Relaxed structures from a DFT study of the etch step (*N)2(*NH)SiH + HF(g) + H2O(g) → (*N)2SiHF···*NH2 + H2O(g) (HF adding across the Si-N back bond (to *NH), with H2O as the proton's relay) on β-Si3N4(0001) with 6.0 NH2 and 6.0 NH per nm²

They can include metastable forms, forms that only their symmetry keeps from distorting, and reference structures, such as a clean host or a free molecule. Many lattices were held, and may come from another functional. Learned potentials proposed many of the starting structures, and made any amorphous part.

A slab (1 F, 47 H, 68 N, 1 O and 45 Si atoms), relaxed in r2SCAN+rVV10 with the first 60 atoms held:
162
Lattice="13.1581 0 0 -6.5791 11.3953 0 0 0 25" pbc="T T F"
H 10.907 0.976 6
H 6.859 1.361 6
H 1.971 1.461 6
H 4.328 4.775 6
H 0.28 5.159 6
H 8.55 5.26 6
H -2.251 8.573 6
H 6.859 8.958 6
H 1.971 9.058 6
H 4.546 1.866 6.36
H -0.657 2.727 6.36
H 9.269 3.005 6.359
H -2.033 5.664 6.36
H 5.922 6.525 6.36
H 2.689 6.803 6.359
H 4.546 9.463 6.36
H -0.657 10.323 6.36
H -3.89 10.602 6.359
N 8.772 0 7.197
Si 10.487 0.212 7.197
Si 7.731 1.379 7.197
Si 1.52 2.207 7.197
N -0.203 2.392 7.197
N 4.609 2.426 7.197
N 8.752 2.779 7.197
N 2.193 3.798 7.197
Si 3.908 4.011 7.197
Si 1.152 5.177 7.197
Si 8.099 6.006 7.197
N -1.97 6.225 7.197
N 6.376 6.191 7.197
N 2.173 6.577 7.197
N -4.386 7.597 7.197
Si -2.672 7.809 7.197
Si 7.731 8.975 7.197
Si 1.52 9.804 7.197
N -0.203 9.989 7.197
N 4.609 10.023 7.197
N -4.406 10.375 7.197
N 4.386 0 8.649
N 10.985 1.02 8.649
N 1.97 1.372 8.649
N 6.783 1.406 8.649
Si 5.059 1.591 8.649
Si -1.152 2.42 8.649
Si 9.251 3.586 8.649
N -2.193 3.799 8.649
N 4.406 4.818 8.649
N 0.203 5.205 8.649
N 8.549 5.171 8.649
Si -1.52 5.389 8.649
Si 5.427 6.218 8.649
Si 2.672 7.384 8.649
N 4.386 7.597 8.649
N -2.173 8.617 8.649
N 1.97 8.969 8.649
N 6.782 9.003 8.649
Si 5.059 9.188 8.649
Si -1.152 10.017 8.649
Si -3.908 11.183 8.649
N 8.776 0.001 10.134
Si 10.497 0.201 10.104
Si 7.738 1.388 10.101
Si 1.507 2.214 10.088
N -0.219 2.394 10.095
N 4.618 2.413 10.097
N 8.762 2.79 10.096
N 2.194 3.802 10.119
Si 3.913 4 10.101
Si 1.16 5.191 10.101
Si 8.085 6.008 10.1
N -1.962 6.211 10.095
N 6.36 6.188 10.095
N 2.182 6.592 10.095
N -4.387 7.597 10.127
Si -2.667 7.796 10.101
Si 7.737 8.985 10.101
Si 1.507 9.805 10.102
N -0.219 9.992 10.095
N 4.619 10.01 10.096
N -4.397 10.384 10.097
N 1.959 1.377 11.521
Si 9.252 3.607 11.55
N 10.999 1.003 11.563
N 6.792 1.407 11.555
Si 5.071 1.582 11.555
Si -1.15 2.409 11.564
N 4.41 4.799 11.556
N 0.219 5.217 11.551
N 8.544 5.18 11.55
Si -1.497 5.39 11.559
Si 5.418 6.202 11.558
Si 2.667 7.398 11.559
N -2.175 8.605 11.552
N 1.955 8.974 11.555
N 6.794 9.014 11.555
Si 5.075 9.181 11.558
Si -1.166 10.005 11.555
Si -3.923 11.197 11.561
N -2.186 3.798 11.664
N 4.387 7.594 11.652
N -2.2 11.392 11.66
N 4.564 2.458 12.937
N 8.731 2.729 12.924
N 6.427 6.2 12.937
N -2.006 6.264 12.934
N 2.16 6.532 12.941
N -0.157 10.008 12.935
N 4.563 10.049 12.941
Si 10.471 0.222 13.02
Si 7.719 1.355 13.017
Si 1.563 2.206 12.986
N -0.145 2.413 12.96
Si 3.892 4.033 13.023
Si 1.141 5.163 13.025
Si 8.123 6.011 13.013
Si -2.678 7.832 13.019
Si 7.715 8.956 13.023
Si 1.535 9.796 13.022
N -4.452 10.357 12.964
N 2.193 3.799 13.147
N -4.381 7.603 13.171
N 2.189 11.39 13.186
H -0.403 3.194 13.575
H -2.382 5.631 13.639
H 2.909 6.493 13.633
H 6.095 6.883 13.621
H 4.133 9.415 13.617
H -0.516 10.657 13.635
H 4.295 1.831 13.687
H 9.407 2.825 13.673
H -3.711 10.335 13.667
H 2.064 1.391 14.111
N 6.736 1.31 14.438
H 11.614 1.813 14.37
N 4.312 4.919 14.436
N 0.154 5.052 14.418
N 8.68 5.177 14.428
N -2.246 8.734 14.426
N 6.704 8.821 14.415
N 2.098 8.973 14.428
N 10.977 1.031 14.479
H 6.138 2.101 14.629
H 8.249 4.283 14.62
H 5.28 5.147 14.61
H 1.787 8.025 14.585
H -1.262 8.903 14.589
H 5.998 9.527 14.566
H -0.503 5.776 14.66
H 0.775 0.001 15.001
H 10.241 1.245 15.139
H 0.483 4.51 15.207
H 12.466 0.371 15.325
H 7.207 0.996 15.277
H 3.817 4.652 15.276
H 8.68 5.754 15.26
H -2.712 8.441 15.275
H 7.194 8.625 15.279
H 2.095 9.516 15.281
O 0.208 0.286 15.735
H 0.551 1.72 16.039
F 0.7 2.679 16.193

A slab (1 F, 47 H, 68 N, 1 O and 45 Si atoms), relaxed in r2SCAN+rVV10 with the first 60 atoms held:
162
Lattice="13.1581 0 0 -6.5791 11.3953 0 0 0 25" pbc="T T F"
H 10.907 0.976 6
H 6.859 1.361 6
H 1.971 1.461 6
H 4.328 4.775 6
H 0.28 5.159 6
H 8.55 5.26 6
H -2.251 8.573 6
H 6.859 8.958 6
H 1.971 9.058 6
H 4.546 1.866 6.36
H -0.657 2.727 6.36
H 9.269 3.005 6.359
H -2.033 5.664 6.36
H 5.922 6.525 6.36
H 2.689 6.803 6.359
H 4.546 9.463 6.36
H -0.657 10.323 6.36
H -3.89 10.602 6.359
N 8.772 0 7.197
Si 10.487 0.212 7.197
Si 7.731 1.379 7.197
Si 1.52 2.207 7.197
N -0.203 2.392 7.197
N 4.609 2.426 7.197
N 8.752 2.779 7.197
N 2.193 3.798 7.197
Si 3.908 4.011 7.197
Si 1.152 5.177 7.197
Si 8.099 6.006 7.197
N -1.97 6.225 7.197
N 6.376 6.191 7.197
N 2.173 6.577 7.197
N -4.386 7.597 7.197
Si -2.672 7.809 7.197
Si 7.731 8.975 7.197
Si 1.52 9.804 7.197
N -0.203 9.989 7.197
N 4.609 10.023 7.197
N -4.406 10.375 7.197
N 4.386 0 8.649
N 10.985 1.02 8.649
N 1.97 1.372 8.649
N 6.783 1.406 8.649
Si 5.059 1.591 8.649
Si -1.152 2.42 8.649
Si 9.251 3.586 8.649
N -2.193 3.799 8.649
N 4.406 4.818 8.649
N 0.203 5.205 8.649
N 8.549 5.171 8.649
Si -1.52 5.389 8.649
Si 5.427 6.218 8.649
Si 2.672 7.384 8.649
N 4.386 7.597 8.649
N -2.173 8.617 8.649
N 1.97 8.969 8.649
N 6.782 9.003 8.649
Si 5.059 9.188 8.649
Si -1.152 10.017 8.649
Si -3.908 11.183 8.649
Si 10.494 0.192 10.1
Si 7.739 1.38 10.098
Si 1.517 2.198 10.129
N -0.217 2.402 10.092
N 4.621 2.412 10.096
N 8.766 2.783 10.095
N 2.197 3.794 10.108
Si 3.911 3.996 10.096
Si 1.167 5.177 10.093
Si 8.088 6.012 10.097
N -1.957 6.213 10.095
N 6.365 6.191 10.09
N 2.175 6.589 10.093
N -4.383 7.599 10.125
Si -2.664 7.8 10.103
Si 7.743 8.993 10.1
Si 1.5 9.801 10.103
N -0.225 9.994 10.099
N 4.621 10.007 10.097
N -4.402 10.397 10.103
N 2.198 11.39 10.126
N 6.799 1.396 11.549
Si -1.186 2.406 11.506
Si 9.246 3.604 11.546
N 4.409 4.808 11.538
N 0.223 5.178 11.547
N 8.545 5.177 11.546
Si 5.418 6.2 11.548
N 6.793 8.994 11.548
N 11 0.988 11.57
N 1.909 1.393 11.591
Si 5.078 1.587 11.556
N -2.189 3.8 11.649
Si -1.491 5.392 11.553
Si 2.663 7.395 11.555
N 4.384 7.588 11.645
N -2.173 8.602 11.555
N 1.95 8.969 11.554
Si 5.078 9.169 11.552
Si -1.18 10.015 11.56
Si -3.951 11.229 11.579
N 4.366 0.009 11.669
N 4.645 2.492 12.941
N 8.743 2.72 12.919
N 6.423 6.184 12.929
N -1.998 6.259 12.933
N 2.158 6.528 12.94
N -0.166 10.006 12.938
N 4.571 10.025 12.942
Si 10.466 0.185 13.029
Si 7.719 1.353 13.016
N -0.194 2.392 12.986
Si 3.909 4.035 13.002
Si 1.172 5.141 13.004
Si 8.117 5.997 13.009
Si -2.678 7.828 13.021
Si 7.714 8.93 13.014
Si 1.526 9.794 13.018
N -4.457 10.32 12.951
N 2.217 3.784 13.113
N 8.78 7.579 13.171
N 2.185 11.387 13.156
Si 1.637 2.157 13.252
H -0.369 3.286 13.492
H -0.729 1.752 13.633
H -2.365 5.622 13.638
H 2.916 6.482 13.625
H 6.088 6.862 13.617
H 4.128 9.386 13.607
H -0.518 10.654 13.641
H 4.302 1.86 13.658
H 9.292 2.97 13.731
H -3.74 10.338 13.675
H 2.551 1.182 13.891
N 11.104 0.937 14.447
N 6.764 1.304 14.449
N 4.298 4.943 14.419
N 0.143 4.987 14.374
N 8.649 5.156 14.437
N -2.254 8.719 14.433
N 6.708 8.782 14.409
N 2.104 8.982 14.423
H 6.128 2.064 14.643
H 5.267 5.146 14.617
H -0.493 5.729 14.622
H 1.798 8.035 14.598
H -1.278 8.904 14.615
H 5.988 9.466 14.59
H 8.12 4.33 14.685
H 11.781 0.43 15.023
H 10.541 1.549 15.018
F 1.113 2.368 14.976
H 0.518 4.478 15.163
H 3.797 4.65 15.249
H 8.715 5.768 15.242
H -5.736 10.852 15.183
H 7.236 0.979 15.282
H -2.755 8.478 15.277
H 7.171 8.505 15.264
H 2.131 9.534 15.27
H 0.724 0.884 15.709
O -6.189 11.371 15.861

A slab (1 F, 47 H, 68 N, 1 O and 45 Si atoms), relaxed in r2SCAN+rVV10 with the first 60 atoms held:
162
Lattice="13.1581 0 0 -6.5791 11.3953 0 0 0 25" pbc="T T F"
H 10.907 0.976 6
H 6.859 1.361 6
H 1.971 1.461 6
H 4.328 4.775 6
H 0.28 5.159 6
H 8.55 5.26 6
H -2.251 8.573 6
H 6.859 8.958 6
H 1.971 9.058 6
H 4.546 1.866 6.36
H -0.657 2.727 6.36
H 9.269 3.005 6.359
H -2.033 5.664 6.36
H 5.922 6.525 6.36
H 2.689 6.803 6.359
H 4.546 9.463 6.36
H -0.657 10.323 6.36
H -3.89 10.602 6.359
N 8.772 0 7.197
Si 10.487 0.212 7.197
Si 7.731 1.379 7.197
Si 1.52 2.207 7.197
N -0.203 2.392 7.197
N 4.609 2.426 7.197
N 8.752 2.779 7.197
N 2.193 3.798 7.197
Si 3.908 4.011 7.197
Si 1.152 5.177 7.197
Si 8.099 6.006 7.197
N -1.97 6.225 7.197
N 6.376 6.191 7.197
N 2.173 6.577 7.197
N -4.386 7.597 7.197
Si -2.672 7.809 7.197
Si 7.731 8.975 7.197
Si 1.52 9.804 7.197
N -0.203 9.989 7.197
N 4.609 10.023 7.197
N -4.406 10.375 7.197
N 4.386 0 8.649
N 10.985 1.02 8.649
N 1.97 1.372 8.649
N 6.783 1.406 8.649
Si 5.059 1.591 8.649
Si -1.152 2.42 8.649
Si 9.251 3.586 8.649
N -2.193 3.799 8.649
N 4.406 4.818 8.649
N 0.203 5.205 8.649
N 8.549 5.171 8.649
Si -1.52 5.389 8.649
Si 5.427 6.218 8.649
Si 2.672 7.384 8.649
N 4.386 7.597 8.649
N -2.173 8.617 8.649
N 1.97 8.969 8.649
N 6.782 9.003 8.649
Si 5.059 9.188 8.649
Si -1.152 10.017 8.649
Si -3.908 11.183 8.649
N 8.771 -0.001 10.125
Si 10.492 0.2 10.106
Si 7.739 1.388 10.101
Si 1.506 2.214 10.092
N -0.22 2.394 10.101
N 4.616 2.414 10.096
N 8.76 2.793 10.097
N 2.191 3.805 10.129
Si 3.914 4 10.102
Si 1.158 5.193 10.1
Si 8.087 6.007 10.101
N -1.96 6.21 10.096
N 6.361 6.183 10.094
N 2.179 6.592 10.094
N -4.383 7.596 10.125
Si -2.664 7.798 10.101
Si 7.741 8.985 10.1
Si 1.506 9.805 10.101
N -0.219 9.989 10.094
N 4.618 10.01 10.09
N -4.397 10.388 10.095
N 1.975 1.391 11.529
Si 2.676 7.406 11.55
N 6.8 9.01 11.55
Si 5.082 9.18 11.546
N 10.98 0.998 11.563
N 6.794 1.416 11.554
Si 5.075 1.582 11.552
Si -1.166 2.393 11.566
Si 9.245 3.605 11.558
N 4.41 4.794 11.561
N 0.212 5.219 11.562
N 8.54 5.183 11.556
Si -1.512 5.384 11.557
Si 5.419 6.201 11.556
N 4.393 7.592 11.635
N -2.166 8.601 11.554
N 1.95 8.971 11.553
Si -1.161 10.005 11.557
Si -3.915 11.202 11.555
N -2.19 3.793 11.664
N -2.193 11.393 11.651
N -0.14 2.388 12.94
N 4.556 2.45 12.935
N 8.733 2.738 12.937
N 6.42 6.211 12.941
N -2.021 6.254 12.943
N 2.2 6.518 12.93
N -0.154 10.009 12.939
N 4.571 10.041 12.917
N -4.436 10.358 12.942
Si 10.479 0.207 13.039
Si 7.723 1.363 13.017
Si 1.555 2.196 13.001
Si 3.9 4.024 13.028
Si 1.165 5.163 12.999
Si 8.117 6.017 13.02
Si -2.688 7.837 13.018
Si 7.717 8.978 13.022
Si 1.544 9.809 13.018
N 8.767 0.004 13.161
N 2.192 3.797 13.192
N -4.39 7.612 13.17
H -2.5 5.628 13.597
H 2.966 6.47 13.604
H 6.087 6.904 13.615
H 4.213 9.414 13.635
H -0.5 10.675 13.63
H 4.341 1.821 13.701
H -0.577 2.816 13.748
H 9.42 2.795 13.684
H -3.746 10.392 13.689
H 1.996 1.394 14.166
H -0.513 6.037 14.311
N 6.735 1.31 14.44
N 4.343 4.912 14.44
N 8.708 5.22 14.426
N -2.238 8.723 14.428
N 6.715 8.882 14.426
N 2.114 8.987 14.421
N 10.945 0.918 14.511
N 0.186 5.304 14.467
H 6.193 2.144 14.627
H 5.321 5.143 14.558
H 1.818 8.038 14.59
H -1.259 8.931 14.571
H 6.087 9.657 14.6
H 11.89 1.199 14.712
H 8.438 4.278 14.667
H 10.283 1.33 15.15
H 0.811 5.623 15.207
H 7.273 1.067 15.265
H -0.642 4.2 15.299
H 3.933 4.57 15.299
H 8.774 5.792 15.256
H -2.688 8.426 15.283
H 7.218 8.633 15.268
H 2.171 9.538 15.266
O -1.129 3.486 15.863
H 10.551 3.276 16.059
F 9.621 3.007 16.203
H -0.628 3.388 16.677

A slab (1 F, 47 H, 68 N, 1 O and 45 Si atoms), relaxed in r2SCAN+rVV10 with the first 60 atoms held:
162
Lattice="13.1581 0 0 -6.5791 11.3953 0 0 0 25" pbc="T T F"
H 10.907 0.976 6
H 6.859 1.361 6
H 1.971 1.461 6
H 4.328 4.775 6
H 0.28 5.159 6
H 8.55 5.26 6
H -2.251 8.573 6
H 6.859 8.958 6
H 1.971 9.058 6
H 4.546 1.866 6.36
H -0.657 2.727 6.36
H 9.269 3.005 6.359
H -2.033 5.664 6.36
H 5.922 6.525 6.36
H 2.689 6.803 6.359
H 4.546 9.463 6.36
H -0.657 10.323 6.36
H -3.89 10.602 6.359
N 8.772 0 7.197
Si 10.487 0.212 7.197
Si 7.731 1.379 7.197
Si 1.52 2.207 7.197
N -0.203 2.392 7.197
N 4.609 2.426 7.197
N 8.752 2.779 7.197
N 2.193 3.798 7.197
Si 3.908 4.011 7.197
Si 1.152 5.177 7.197
Si 8.099 6.006 7.197
N -1.97 6.225 7.197
N 6.376 6.191 7.197
N 2.173 6.577 7.197
N -4.386 7.597 7.197
Si -2.672 7.809 7.197
Si 7.731 8.975 7.197
Si 1.52 9.804 7.197
N -0.203 9.989 7.197
N 4.609 10.023 7.197
N -4.406 10.375 7.197
N 4.386 0 8.649
N 10.985 1.02 8.649
N 1.97 1.372 8.649
N 6.783 1.406 8.649
Si 5.059 1.591 8.649
Si -1.152 2.42 8.649
Si 9.251 3.586 8.649
N -2.193 3.799 8.649
N 4.406 4.818 8.649
N 0.203 5.205 8.649
N 8.549 5.171 8.649
Si -1.52 5.389 8.649
Si 5.427 6.218 8.649
Si 2.672 7.384 8.649
N 4.386 7.597 8.649
N -2.173 8.617 8.649
N 1.97 8.969 8.649
N 6.782 9.003 8.649
Si 5.059 9.188 8.649
Si -1.152 10.017 8.649
Si -3.908 11.183 8.649
N 8.772 -0.001 10.132
Si 10.493 0.2 10.101
Si 7.738 1.39 10.102
Si 1.509 2.214 10.091
N -0.218 2.393 10.097
N 4.619 2.415 10.095
N 8.762 2.792 10.096
N 2.193 3.804 10.126
Si 3.914 4 10.103
Si 1.159 5.191 10.099
Si 8.085 6.006 10.102
N -1.962 6.209 10.095
N 6.359 6.185 10.095
N 2.178 6.593 10.095
N -4.386 7.595 10.128
Si -2.666 7.797 10.102
Si 7.739 8.984 10.101
Si 1.506 9.803 10.102
N -0.218 9.989 10.094
N 4.618 10.01 10.094
N -4.396 10.384 10.093
N 1.975 1.384 11.522
N 10.986 1.006 11.557
N 6.793 1.416 11.555
Si 5.072 1.582 11.552
Si -1.153 2.402 11.564
Si 9.248 3.605 11.557
N 4.408 4.797 11.561
N 0.212 5.212 11.554
N 8.536 5.177 11.555
Si -1.508 5.388 11.56
Si 5.418 6.203 11.559
Si 2.67 7.4 11.556
N 4.388 7.595 11.645
N -2.169 8.602 11.553
N 1.953 8.972 11.557
N 6.797 9.012 11.553
Si 5.08 9.181 11.554
Si -1.164 10.004 11.556
Si -3.915 11.198 11.552
N -2.193 11.393 11.65
N -2.187 3.794 11.671
N -0.136 2.371 12.943
N 4.555 2.451 12.935
N 8.742 2.724 12.932
N 6.422 6.215 12.939
N -2.014 6.262 12.937
N 2.18 6.516 12.935
N -0.155 10.015 12.936
N 4.564 10.047 12.934
N -4.434 10.351 12.937
Si 10.475 0.219 13.011
Si 7.719 1.359 13.018
Si 1.565 2.182 13.003
Si 3.89 4.026 13.027
Si 1.149 5.154 13.006
Si 8.118 6.015 13.019
Si -2.685 7.837 13.021
Si 7.72 8.973 13.024
Si 1.539 9.803 13.021
N 8.771 0.001 13.185
N 2.186 3.791 13.178
N -4.387 7.607 13.175
H 9.47 2.724 13.641
H -2.434 5.636 13.626
H 2.941 6.46 13.613
H 6.089 6.903 13.618
H 4.162 9.414 13.626
H -0.509 10.674 13.629
H 4.296 1.819 13.686
H -0.492 2.965 13.685
H -3.757 10.405 13.694
H 2.032 1.374 14.146
N 6.728 1.307 14.435
N 4.328 4.916 14.435
N 0.149 5.178 14.443
N 8.687 5.185 14.416
N -2.238 8.725 14.431
N 6.717 8.877 14.427
N 2.103 8.97 14.423
N 10.953 1.078 14.458
H -0.385 6.041 14.518
H 1.816 8.009 14.544
H 11.957 1.082 14.626
H 6.14 2.109 14.617
H 8.365 4.245 14.592
H 5.303 5.15 14.565
H -1.258 8.922 14.579
H 6.086 9.651 14.586
H 11.024 2.889 15.187
H -1.229 4.178 15.175
H 10.5 0.668 15.27
H 7.226 1.034 15.273
H 3.898 4.595 15.293
H 0.725 5.055 15.272
H 8.738 5.724 15.269
H -2.69 8.426 15.284
H 7.23 8.662 15.273
H 2.043 9.488 15.289
O -1.744 3.577 15.77
H -0.571 2.73 16.257
F 0.195 2.14 16.391

A slab (1 F, 47 H, 68 N, 1 O and 45 Si atoms), relaxed in r2SCAN+rVV10 with the first 60 atoms held:
162
Lattice="13.1581 0 0 -6.5791 11.3953 0 0 0 25" pbc="T T F"
H 10.907 0.976 6
H 6.859 1.361 6
H 1.971 1.461 6
H 4.328 4.775 6
H 0.28 5.159 6
H 8.55 5.26 6
H -2.251 8.573 6
H 6.859 8.958 6
H 1.971 9.058 6
H 4.546 1.866 6.36
H -0.657 2.727 6.36
H 9.269 3.005 6.359
H -2.033 5.664 6.36
H 5.922 6.525 6.36
H 2.689 6.803 6.359
H 4.546 9.463 6.36
H -0.657 10.323 6.36
H -3.89 10.602 6.359
N 8.772 0 7.197
Si 10.487 0.212 7.197
Si 7.731 1.379 7.197
Si 1.52 2.207 7.197
N -0.203 2.392 7.197
N 4.609 2.426 7.197
N 8.752 2.779 7.197
N 2.193 3.798 7.197
Si 3.908 4.011 7.197
Si 1.152 5.177 7.197
Si 8.099 6.006 7.197
N -1.97 6.225 7.197
N 6.376 6.191 7.197
N 2.173 6.577 7.197
N -4.386 7.597 7.197
Si -2.672 7.809 7.197
Si 7.731 8.975 7.197
Si 1.52 9.804 7.197
N -0.203 9.989 7.197
N 4.609 10.023 7.197
N -4.406 10.375 7.197
N 4.386 0 8.649
N 10.985 1.02 8.649
N 1.97 1.372 8.649
N 6.783 1.406 8.649
Si 5.059 1.591 8.649
Si -1.152 2.42 8.649
Si 9.251 3.586 8.649
N -2.193 3.799 8.649
N 4.406 4.818 8.649
N 0.203 5.205 8.649
N 8.549 5.171 8.649
Si -1.52 5.389 8.649
Si 5.427 6.218 8.649
Si 2.672 7.384 8.649
N 4.386 7.597 8.649
N -2.173 8.617 8.649
N 1.97 8.969 8.649
N 6.782 9.003 8.649
Si 5.059 9.188 8.649
Si -1.152 10.017 8.649
Si -3.908 11.183 8.649
N 8.776 0.001 10.134
Si 10.497 0.201 10.104
Si 7.738 1.387 10.101
Si 1.507 2.215 10.087
N -0.219 2.394 10.095
N 4.618 2.413 10.097
N 8.762 2.79 10.096
N 2.194 3.802 10.119
Si 3.913 4 10.101
Si 1.16 5.192 10.101
Si 8.085 6.008 10.099
N -1.962 6.211 10.096
N 6.36 6.188 10.095
N 2.182 6.593 10.095
N -4.387 7.596 10.127
Si -2.667 7.797 10.101
Si 7.737 8.985 10.101
Si 1.507 9.805 10.103
N -0.219 9.992 10.095
N 4.619 10.01 10.096
N -4.397 10.385 10.097
N 1.96 1.378 11.521
N 10.998 1.004 11.562
N 6.792 1.408 11.554
Si 5.071 1.582 11.555
Si -1.15 2.409 11.564
Si 9.252 3.607 11.55
N 4.409 4.799 11.556
N 0.22 5.217 11.552
N 8.545 5.181 11.55
Si -1.497 5.391 11.56
Si 5.417 6.202 11.558
Si 2.666 7.399 11.559
N -2.176 8.606 11.552
N 1.955 8.975 11.556
N 6.794 9.013 11.553
Si 5.075 9.182 11.558
Si -1.166 10.005 11.556
Si -3.924 11.197 11.561
N -2.186 3.798 11.664
N 4.387 7.595 11.652
N -2.201 11.392 11.661
N 4.565 2.459 12.935
N 8.73 2.731 12.925
N 6.427 6.2 12.936
N -2.005 6.266 12.935
N 2.16 6.532 12.941
N -0.158 10.007 12.936
N 4.566 10.053 12.942
Si 10.471 0.224 13.019
Si 7.718 1.356 13.017
Si 1.564 2.207 12.985
N -0.144 2.411 12.959
Si 3.892 4.033 13.023
Si 1.141 5.164 13.027
Si 8.123 6.012 13.012
Si -2.679 7.832 13.019
Si 7.713 8.956 13.022
Si 1.535 9.797 13.023
N -4.455 10.359 12.965
N 2.193 3.8 13.149
N -4.381 7.604 13.169
N 2.189 11.391 13.184
H -0.404 3.187 13.579
H -2.381 5.633 13.64
H 2.909 6.495 13.635
H 6.096 6.884 13.62
H 4.141 9.418 13.62
H -0.518 10.654 13.636
H 4.317 1.832 13.692
H 9.407 2.824 13.673
H -3.712 10.334 13.666
H 2.062 1.394 14.113
N 6.737 1.311 14.439
H 11.598 1.823 14.385
N 4.316 4.92 14.434
N 0.155 5.055 14.419
N 8.679 5.182 14.428
N -2.252 8.738 14.426
N 6.703 8.814 14.413
N 2.1 8.977 14.43
N 10.97 1.034 14.48
H 6.152 2.109 14.643
H 8.257 4.283 14.62
H 5.284 5.151 14.601
H 1.789 8.03 14.595
H -1.27 8.905 14.598
H 6.008 9.527 14.575
H -0.502 5.779 14.662
H 0.775 0.022 14.968
H 10.237 1.227 15.148
H 0.478 4.51 15.208
H 12.455 0.356 15.293
H 7.199 0.972 15.273
H 3.826 4.659 15.279
H 8.668 5.759 15.261
H -2.731 8.457 15.271
H 7.201 8.613 15.272
H 2.109 9.524 15.28
O 0.198 0.273 15.705
H 0.481 1.713 16.038
F 0.579 2.675 16.211

A slab (1 F, 45 H, 68 N and 45 Si atoms), relaxed in r2SCAN+rVV10 with the first 60 atoms held:
159
Lattice="13.1581 0 0 -6.5791 11.3953 0 0 0 25" pbc="T T F"
H 10.907 0.976 6
H 6.859 1.361 6
H 1.971 1.461 6
H 4.328 4.775 6
H 0.28 5.159 6
H 8.55 5.26 6
H -2.251 8.573 6
H 6.859 8.958 6
H 1.971 9.058 6
H 4.546 1.866 6.36
H -0.657 2.727 6.36
H 9.269 3.005 6.359
H -2.033 5.664 6.36
H 5.922 6.525 6.36
H 2.689 6.803 6.359
H 4.546 9.463 6.36
H -0.657 10.323 6.36
H -3.89 10.602 6.359
N 8.772 0 7.197
Si 10.487 0.212 7.197
Si 7.731 1.379 7.197
Si 1.52 2.207 7.197
N -0.203 2.392 7.197
N 4.609 2.426 7.197
N 8.752 2.779 7.197
N 2.193 3.798 7.197
Si 3.908 4.011 7.197
Si 1.152 5.177 7.197
Si 8.099 6.006 7.197
N -1.97 6.225 7.197
N 6.376 6.191 7.197
N 2.173 6.577 7.197
N -4.386 7.597 7.197
Si -2.672 7.809 7.197
Si 7.731 8.975 7.197
Si 1.52 9.804 7.197
N -0.203 9.989 7.197
N 4.609 10.023 7.197
N -4.406 10.375 7.197
N 4.386 0 8.649
N 10.985 1.02 8.649
N 1.97 1.372 8.649
N 6.783 1.406 8.649
Si 5.059 1.591 8.649
Si -1.152 2.42 8.649
Si 9.251 3.586 8.649
N -2.193 3.799 8.649
N 4.406 4.818 8.649
N 0.203 5.205 8.649
N 8.549 5.171 8.649
Si -1.52 5.389 8.649
Si 5.427 6.218 8.649
Si 2.672 7.384 8.649
N 4.386 7.597 8.649
N -2.173 8.617 8.649
N 1.97 8.969 8.649
N 6.782 9.003 8.649
Si 5.059 9.188 8.649
Si -1.152 10.017 8.649
Si -3.908 11.183 8.649
Si 10.494 0.191 10.096
Si 7.742 1.377 10.096
Si 1.515 2.196 10.132
N -0.218 2.404 10.085
N 4.626 2.417 10.094
N 8.766 2.783 10.096
N 2.197 3.791 10.116
Si 3.911 3.998 10.098
Si 1.166 5.174 10.095
Si 8.085 6.012 10.098
N -1.952 6.217 10.096
N 6.362 6.192 10.093
N 2.174 6.588 10.093
N -4.384 7.598 10.128
Si -2.664 7.802 10.104
Si 7.743 8.993 10.102
Si 1.5 9.798 10.102
N -0.223 9.992 10.098
N 4.623 10.007 10.098
N -4.395 10.392 10.102
N 2.199 11.386 10.125
N 6.807 1.392 11.546
Si -1.188 2.415 11.497
Si 9.244 3.607 11.545
N 4.398 4.816 11.541
Si 5.413 6.206 11.55
N 10.995 0.995 11.561
N 1.907 1.381 11.588
Si 5.089 1.596 11.552
N -2.193 3.806 11.639
N 0.224 5.168 11.553
N 8.539 5.179 11.551
Si -1.49 5.393 11.552
Si 2.66 7.388 11.558
N -2.171 8.605 11.557
N 1.945 8.963 11.556
N 6.795 8.997 11.555
Si 5.08 9.173 11.555
Si -1.179 10.019 11.559
Si -3.937 11.228 11.573
N 4.376 0.018 11.661
N 4.379 7.594 11.65
N 4.686 2.511 12.938
N 8.753 2.717 12.918
N 6.419 6.203 12.932
N -2.003 6.259 12.932
N 2.161 6.508 12.94
N -0.17 10.009 12.941
N 4.566 10.033 12.946
N -4.447 10.329 12.94
Si 10.456 0.193 13.01
Si 7.72 1.357 13.015
N -0.188 2.397 12.951
Si 3.911 4.032 13.007
Si 1.178 5.113 13.009
Si 8.111 6.009 13.009
Si -2.678 7.833 13.023
Si 7.722 8.951 13.022
Si 1.521 9.794 13.014
N 2.219 3.754 13.16
N -4.38 7.588 13.181
N 2.181 11.386 13.151
Si 1.662 2.101 13.27
H -0.362 3.275 13.478
H -0.687 1.735 13.591
H 4.291 1.872 13.627
H -2.373 5.62 13.633
H 2.924 6.461 13.62
H 6.085 6.883 13.619
H 4.116 9.393 13.604
H -0.519 10.664 13.639
H -3.801 10.429 13.718
H 2.739 1.226 13.821
H 9.224 3.04 13.753
N 11.105 0.953 14.428
N 0.14 4.973 14.379
N 4.305 4.952 14.419
N 8.626 5.155 14.441
N -2.236 8.706 14.442
N 6.716 8.834 14.425
N 2.101 8.976 14.418
N 6.773 1.308 14.452
H 6.117 2.052 14.64
H 5.275 5.165 14.599
H -0.5 5.72 14.604
H 1.802 8.022 14.567
H -1.256 8.889 14.604
H 6.034 9.567 14.556
H 8.05 4.361 14.695
H 10.599 1.661 14.939
F 1.074 2.043 14.888
H 11.65 0.386 15.062
H 0.535 4.519 15.192
H 8.697 5.775 15.239
H 7.243 0.982 15.285
H 3.826 4.642 15.255
H -2.711 8.424 15.288
H 7.225 8.658 15.282
H 2.077 9.516 15.273
